Relaxed structures from a DFT study of the aqueous equilibrium [Ru(OH)3(H2O)3] ⇌ [Ru(OH)4(H2O)2]⁻ + H⁺

They can include metastable forms and fragments. Learned potentials proposed many of the starting structures.

A dissolved species (7 H, 5 O and 1 Ru atoms, doublet), relaxed in B3LYP-D4 in a continuum of water:
13
pbc="F F F"
Ru -0.169 0.256 0.052
O -0.777 0.196 1.946
O 1.295 1.657 0.653
O 0.021 0.958 -1.802
O 1.062 -1.226 0.003
O -1.69 -1.112 -0.507
H -1.367 -2.031 -0.499
H 1.944 -0.916 0.269
H 2.094 1.664 0.097
H -0.506 0.46 -2.447
H -1.483 -0.456 2.076
H -2.035 -0.973 -1.406
H 1.611 1.524 1.563

A dissolved species (7 H, 5 O and 1 Ru atoms, doublet), relaxed in B3LYP-D4 in a continuum of water:
13
pbc="F F F"
Ru -0.172 0.012 0.092
O -1.291 0.164 1.685
O 1.012 1.659 0.725
O -0.234 0.858 -1.677
O 1.398 -1.062 -0.406
O -1.409 -1.594 -0.546
H -2.014 -1.911 0.147
H 2.207 -0.53 -0.328
H 1.29 2.214 -0.025
H -0.719 0.289 -2.296
H -1.008 0.877 2.281
H -0.897 -2.375 -0.819
H 1.838 1.396 1.166

A dissolved species (9 H, 6 O and 1 Ru atoms, doublet), relaxed in B3LYP-D4 in a continuum of water:
16
pbc="F F F"
Ru 0.037 -0.104 -0.13
O 0.606 1.78 0.857
O -0.372 -1.798 -1.035
O 0.573 -0.989 1.601
O -0.44 1.027 -1.726
O 2.055 -0.325 -0.757
O -1.967 0.163 0.503
H -1.324 -1.979 -0.995
H -0.182 -1.075 2.201
H 0.322 1.139 -2.314
H 2.14 -0.964 -1.485
H -2.508 0.573 -0.195
H -0.161 2.331 1.089
H -2.421 -0.669 0.722
H 2.609 -0.684 -0.042
H 1.034 1.575 1.706

A dissolved species (9 H, 6 O and 1 Ru atoms, doublet), relaxed in B3LYP-D4 in a continuum of water:
16
pbc="F F F"
Ru -0.035 0.048 0.159
O 1.166 1.458 -0.638
O -0.983 1.307 1.329
O 1.11 -1.371 -1.077
O -1.093 -1.548 0.777
O 1.424 -0.186 1.686
O -1.475 0.237 -1.384
H -0.682 -1.963 1.551
H 2.187 0.4 1.539
H -1.818 1.583 0.919
H 1.853 -0.903 -1.496
H 0.773 1.85 -1.431
H -1.874 1.122 -1.437
H -2.222 -0.37 -1.24
H 0.591 -1.731 -1.816
H 1.079 0.067 2.56

A dissolved species (9 H, 6 O and 1 Ru atoms, doublet), relaxed in B3LYP-D4 in a continuum of water:
16
pbc="F F F"
Ru -0.077 0.098 0.086
O 1.236 1.369 -0.76
O -0.92 1.471 1.208
O 0.903 -1.453 -1.15
O -1.246 -1.395 0.759
O 1.337 -0.202 1.642
O -1.48 0.359 -1.481
H -0.884 -1.783 1.57
H 2.197 0.2 1.427
H -1.703 1.837 0.767
H 0.976 -2.301 -0.681
H 0.888 1.732 -1.588
H -1.848 1.258 -1.532
H -2.251 -0.224 -1.369
H 1.817 -1.201 -1.367
H 1.058 0.232 2.467

A dissolved species (9 H, 6 O and 1 Ru atoms, doublet), relaxed in B3LYP-D4 in a continuum of water:
16
pbc="F F F"
Ru 0.016 -0.133 -0.075
O -1.662 1.011 0.679
O 0.819 -0.35 1.955
O -0.981 -1.789 0.207
O 1.635 -0.989 -0.754
O 0.956 1.809 -0.279
O -0.745 0.14 -1.946
H 1.822 1.907 0.15
H 0.367 -1.06 2.443
H -1.501 -1.992 -0.587
H -2.008 0.735 1.543
H -0.716 -0.698 -2.429
H 1.58 -1.05 -1.722
H 1.088 2.068 -1.206
H 1.755 -0.614 1.947
H -2.425 1.006 0.075

A dissolved species (9 H, 6 O and 1 Ru atoms, doublet), relaxed in B3LYP-D4 in a continuum of water:
16
pbc="F F F"
Ru 0.124 0.013 0.049
O 0.37 -2.042 -0.416
O -0.164 2.057 0.535
O 1.97 -0.013 0.724
O -1.93 -0.066 -0.737
O -0.685 -0.456 1.834
O 0.661 0.603 -1.799
H 1.251 -2.362 -0.154
H 0.308 -2.229 -1.369
H -0.077 2.239 1.487
H 0.472 2.648 0.099
H 2.22 0.867 1.046
H -2.317 0.818 -0.85
H -2.513 -0.516 -0.102
H -0.639 -1.411 1.991
H 0.949 -0.149 -2.338

A dissolved species (9 H, 6 O and 1 Ru atoms, doublet), relaxed in B3LYP-D4 in a continuum of water:
16
pbc="F F F"
Ru 0.169 -0.018 -0.197
O -1.466 -0.759 1.082
O -0.516 1.982 -0.057
O 1.22 0.114 1.518
O 0.872 -2.014 -0.38
O -1.116 -0.238 -1.731
O 1.663 0.551 -1.336
H -0.641 2.289 0.858
H -2.211 -0.137 1.143
H -1.074 -1.136 -2.094
H 1.496 -2.108 -1.121
H 1.144 0.996 1.913
H 1.6 1.504 -1.505
H -1.139 -0.852 1.993
H -1.375 2.113 -0.493
H 1.375 -2.287 0.407

A dissolved species (9 H, 6 O and 1 Ru atoms, doublet), relaxed in B3LYP-D4 in a continuum of water:
16
pbc="F F F"
Ru 0.112 -0.085 -0.165
O -1.112 1.546 0.568
O -0.548 0.231 -1.975
O 1.243 -1.608 -0.635
O 1.641 1.244 -0.38
O 0.7 -0.274 1.912
O -1.534 -1.517 0.113
H 2.14 -1.292 -0.83
H 1.629 -0.029 2.064
H -2.03 -1.653 -0.712
H 0.056 0.837 -2.434
H -0.78 2.422 0.306
H 2.133 1.04 -1.189
H 0.592 -1.157 2.304
H -2.199 -1.23 0.759
H -2.044 1.526 0.295

A dissolved species with 12 outer waters (33 H, 18 O and 1 Ru atoms, doublet), relaxed in B3LYP-D4 in a continuum of water:
52
pbc="F F F"
Ru 0.617 0.185 -0.094
O -0.627 1.743 0.624
O 0.838 -0.441 1.955
O -0.934 -1.051 -0.274
O 1.908 -1.179 -0.702
O 2.231 1.524 0.267
O 0.443 0.867 -2.054
H 2.911 1.093 0.834
H 0.528 -1.369 2.064
H -1.181 -1.232 -1.201
H -1.006 1.545 1.525
H 0.69 0.119 -2.628
H 1.806 -1.34 -1.657
H 2.639 1.848 -0.577
H 1.796 -0.401 2.193
H -1.422 1.958 0.071
O -1.913 1.188 -3.013
H -0.956 1.132 -2.638
H -1.862 1.722 -3.819
O -2.939 2.144 -0.74
H -2.672 1.881 -1.662
H -3.309 3.036 -0.806
O 0.985 -1.684 -3.454
H 0.001 -1.742 -3.435
H 1.222 -1.581 -4.387
O -3.276 -0.248 0.785
H -3.405 0.585 0.289
H -2.413 -0.585 0.416
O 4.38 -2.534 1.923
H 3.56 -2.932 1.521
H 4.481 -2.969 2.784
O -1.961 1.055 2.857
H -2.511 1.821 3.14
H -2.538 0.533 2.25
O 3.515 0.015 2.168
H 3.882 0.415 2.97
H 3.922 -0.891 2.1
O -3.43 3.29 3.662
H -4.328 3.078 3.963
H -3.563 3.9 2.92
O 2.182 -3.419 0.631
H 1.339 -3.462 1.122
H 2.077 -2.577 0.087
O -1.726 -1.531 -3.037
H -1.959 -0.58 -3.173
H -2.48 -2.049 -3.358
O -0.43 -2.844 1.592
H -1.216 -3.059 2.115
H -0.744 -2.277 0.826
O 2.646 2.277 -2.262
H 2.454 3.217 -2.399
H 1.751 1.808 -2.287

A dissolved species with 12 outer waters (33 H, 18 O and 1 Ru atoms, doublet), relaxed in B3LYP-D4 in a continuum of water:
52
pbc="F F F"
Ru -0.005 0.301 -0.186
O -1.76 1.149 0.67
O 0.805 -0.203 1.774
O -0.904 -1.476 -0.211
O 1.649 -0.386 -1.011
O 0.846 2.219 0.038
O -0.767 0.839 -2.033
H 1.777 2.24 0.408
H 0.319 -0.98 2.144
H -1.617 -1.555 -0.872
H -2.029 0.81 1.568
H -0.407 0.23 -2.706
H 1.527 -0.56 -1.961
H 0.822 2.732 -0.809
H 1.757 -0.461 1.682
H -2.522 1.048 0.056
O 0.186 1.86 3.469
H 0.454 1.152 2.834
H -0.213 2.545 2.911
O -1.061 -2.085 2.314
H -1.132 -2.001 1.314
H -0.973 -3.026 2.521
O -3.136 -1.951 -2.128
H -3.351 -0.996 -1.98
H -3.803 -2.451 -1.635
O 2.735 2.929 3.712
H 3.231 2.445 4.389
H 1.822 2.552 3.743
O 3.289 2.192 1.1
H 3.478 1.228 1.109
H 3.165 2.44 2.048
O 0.378 3.143 -2.445
H -0.289 3.844 -2.489
H -0.139 2.274 -2.393
O -2.268 0.251 3.154
H -1.533 0.76 3.548
H -1.901 -0.652 3.021
O -0.874 -3.2 -3.25
H -0.353 -3.462 -2.456
H -1.683 -2.783 -2.881
O 0.583 -3.573 -0.88
H 0.087 -2.76 -0.572
H 1.483 -3.257 -1.05
O 3.33 -0.588 0.925
H 2.836 -0.634 0.049
H 3.909 -1.363 0.974
O 0.665 -0.988 -3.703
H 0.114 -1.811 -3.648
H 0.85 -0.853 -4.644
O -3.277 0.705 -1.579
H -2.305 0.8 -1.89
H -3.794 1.367 -2.06

A dissolved species with 12 outer waters (33 H, 18 O and 1 Ru atoms, doublet), relaxed in B3LYP-D4 in a continuum of water:
52
pbc="F F F"
Ru -0.626 0.471 -0.506
O -2.459 1.299 0.116
O -0.039 0.405 1.566
O -1.373 -1.364 -0.361
O 1.176 -0.125 -1.111
O 0.039 2.474 -0.606
O -1.231 0.566 -2.483
H 0.853 2.683 -0.072
H 0.273 -0.481 1.9
H -1.804 -1.611 -1.195
H -2.843 0.987 0.983
H -0.973 -0.268 -2.925
H 1.283 0.187 -2.025
H 0.203 2.734 -1.55
H 0.69 1.017 1.753
H -3.146 1.202 -0.594
O 2.302 2.091 3.58
H 1.408 2.128 3.952
H 2.226 2.492 2.684
O -0.462 -2.005 -3.632
H 0.326 -2.29 -3.115
H -0.165 -1.992 -4.554
O -3.386 0.437 2.464
H -3.225 -0.533 2.321
H -4.346 0.528 2.562
O 0.038 2.692 -3.28
H -0.449 1.819 -3.108
H 0.867 2.445 -3.716
O -2.701 -2.091 1.835
H -2.243 -1.845 0.981
H -3.44 -2.661 1.574
O 3.217 -0.434 2.778
H 2.863 0.408 3.147
H 2.437 -1.026 2.711
O 0.193 -3.419 0.353
H 0.875 -3.385 -0.349
H -0.428 -2.691 0.073
O 1.64 -2.624 -1.877
H 2.56 -2.688 -2.172
H 1.531 -1.696 -1.518
O 2.22 2.893 0.916
H 2.741 3.681 0.7
H 2.766 2.105 0.62
O 3.388 0.613 0.202
H 3.371 0.163 1.08
H 2.576 0.289 -0.277
O 0.886 -1.942 2.464
H 0.694 -2.578 1.718
H 0.421 -2.289 3.24
O -3.799 0.856 -2.17
H -4.098 1.645 -2.647
H -2.828 0.73 -2.432

A dissolved species (8 H, 6 O and 1 Ru atoms, charge -1, doublet), relaxed in B3LYP-D4 in a continuum of water:
15
pbc="F F F"
Ru 0.126 -0.118 -0.133
O -1.258 0.093 -1.632
O -1.53 -0.334 1.299
O 1.627 0.061 -1.402
O 0.131 1.855 0.335
O 1.586 -0.421 1.487
O 0.02 -2.129 -0.36
H -1.322 1.029 -1.874
H -0.452 2.355 -0.256
H 1.257 0.157 -2.295
H 1.835 0.425 1.897
H -0.576 -2.338 -1.095
H -1.488 0.314 2.022
H 2.422 -0.787 1.153
H -2.378 -0.163 0.855

A dissolved species (8 H, 6 O and 1 Ru atoms, charge -1, doublet), relaxed in B3LYP-D4 in a continuum of water:
15
pbc="F F F"
Ru -0.206 0.034 -0.031
O -1.456 -0.544 1.488
O 1.418 -1.058 0.979
O -0.603 -1.71 -0.986
O -1.643 1.011 -0.967
O 1.159 0.683 -1.631
O 0.385 1.654 1.033
H -1.907 -1.353 1.203
H 2.092 -0.447 1.322
H 1.061 -1.501 1.768
H -0.188 -1.723 -1.862
H -2.476 0.854 -0.495
H 1.723 1.418 -1.34
H 0.667 1.038 -2.391
H -0.026 1.642 1.91

A dissolved species (8 H, 6 O and 1 Ru atoms, charge -1, doublet), relaxed in B3LYP-D4 in a continuum of water:
15
pbc="F F F"
Ru -0.001 0.002 0.002
O 1.409 -0.841 1.359
O 0.916 1.797 0.312
O -1.409 0.843 -1.358
O -0.92 -1.793 -0.307
O -1.326 0.422 1.496
O 1.326 -0.419 -1.49
H -0.94 0.213 2.359
H 0.935 -0.229 -2.355
H 0.463 2.499 -0.179
H 1.928 -0.144 1.797
H -1.928 0.146 -1.795
H -0.452 -2.501 0.159
H -2.067 1.387 -0.892
H 2.066 -1.382 0.889

A dissolved species (8 H, 6 O and 1 Ru atoms, charge -1, doublet), relaxed in B3LYP-D4 in a continuum of water:
15
pbc="F F F"
Ru 0.038 0.019 0.187
O -1.193 1.419 -0.614
O 0.127 -0.876 -1.82
O -0.061 0.802 1.996
O -1.753 -1.179 0.641
O 1.178 -1.54 0.794
O 1.74 1.08 -0.243
H 2.115 -1.295 0.753
H -0.692 2.19 -0.921
H -2.294 -0.772 1.338
H 0.684 1.415 2.097
H 1.497 1.971 -0.534
H -0.693 -0.732 -2.321
H 0.824 -0.449 -2.348
H -1.516 -2.053 0.993

A dissolved species (8 H, 6 O and 1 Ru atoms, charge -1, doublet), relaxed in B3LYP-D4 in a continuum of water:
15
pbc="F F F"
Ru 0.052 0.188 0.044
O -0.105 2.109 0.457
O 0.23 -1.953 -0.462
O 0.291 0.704 -2.085
O -1.933 -0.033 -0.307
O 2.068 0.179 0.22
O -0.108 -0.312 2.027
H -0.045 1.595 -2.276
H 2.316 -0.005 1.138
H -0.213 2.201 1.417
H 0.229 -2.487 0.352
H -2.41 -0.256 0.507
H -1.043 -0.421 2.254
H -0.558 -2.245 -0.95
H 1.229 0.736 -2.337
